Relaxed surfaces of PClZn2 (I-42d)

Miller indices refer to the conventional cell with roughly a = 5.6 Å, c = 10.9 Å. A slab's termination, or an adsorbate's site, needn't be the most stable one. Unless it was free, the lattice is the bulk crystal's, which may come from another functional.

A (101) slab (6 Cl, 6 P and 12 Zn atoms), relaxed in r2SCAN with the first 8 atoms held:
24
Lattice="5.5309 0 0 -2.7654 6.3564 0 0 0 27.9948" pbc="T T F"
Cl 0 2.747 11.95
Zn 3.856 0.857 12.572
Cl 2.765 5.324 13.195
Zn 1.383 3.307 14.08
P 2.765 1.544 14.44
Zn -1.091 6.01 15.062
P 0 4.12 15.685
Zn 4.148 2.358 16.045
Cl 0.201 5.012 7.02
Cl -0.015 1.444 8.249
Zn -1.049 3.545 8.153
Zn 1.385 5.76 9.012
P 2.729 3.959 9.475
Zn 1.715 1.997 10.03
P 2.791 0.126 10.705
Zn -1.433 4.781 11.112
Cl 0.027 0.333 16.865
Zn 1.2 4.948 17.416
Cl 2.831 2.908 18.193
P 0.301 5.678 19.416
Zn 1.804 1.247 19.586
Zn 4.62 0.522 20.48
Zn 0.062 3.737 20.482
P 0.591 1.821 21.44

A (102) slab (12 Cl, 12 P and 24 Zn atoms), relaxed in r2SCAN with the first 16 atoms held:
48
Lattice="5.5309 0 0 0 15.9181 0 0 0 24.3026" pbc="T T F"
Zn 1.383 0.271 10.947
P 2.765 2.058 11.157
Zn 1.674 4.048 11.157
P 2.765 6.037 11.157
Cl 2.765 10.017 11.157
Zn 1.091 12.007 11.157
Cl 2.765 13.996 11.157
Zn 1.383 7.824 11.367
Zn 4.148 6.308 12.936
Cl 0 0.136 13.146
Zn 3.856 2.126 13.146
Cl 0 4.116 13.146
P 0 8.095 13.146
Zn 4.44 10.085 13.146
P 0 12.075 13.146
Zn 4.148 13.862 13.355
P 3.164 10.108 6.476
Zn 2.661 7.983 6.814
P 3.251 5.824 6.886
Cl 2.915 14.119 7.125
Cl 2.9 1.985 7.226
Zn 1.781 0.083 7.747
Zn 1.652 11.205 7.653
Zn 1.496 4.874 7.78
Zn 4.35 10.109 8.427
Zn 4.655 13.881 8.747
P 0.023 0.006 9.124
Zn 3.714 6.281 9.105
P 0.097 11.871 9.109
Cl 0.021 3.984 9.179
Cl 5.511 8.023 9.221
Zn 4.097 1.742 9.338
Zn 1.332 12.39 14.965
Cl 2.746 6.109 15.081
Cl 2.786 10.149 15.123
P 2.862 2.261 15.193
Zn 0.949 7.851 15.197
P 2.788 14.127 15.178
Zn 1.89 0.252 15.555
Zn 1.585 4.023 15.875
Zn 4.262 9.258 16.522
Zn 4.417 2.928 16.65
Zn 4.547 14.049 16.555
Cl 0.135 12.148 17.077
Cl 0.15 0.013 17.177
P 0.485 8.308 17.416
Zn 5.426 6.149 17.488
P 0.399 4.024 17.826
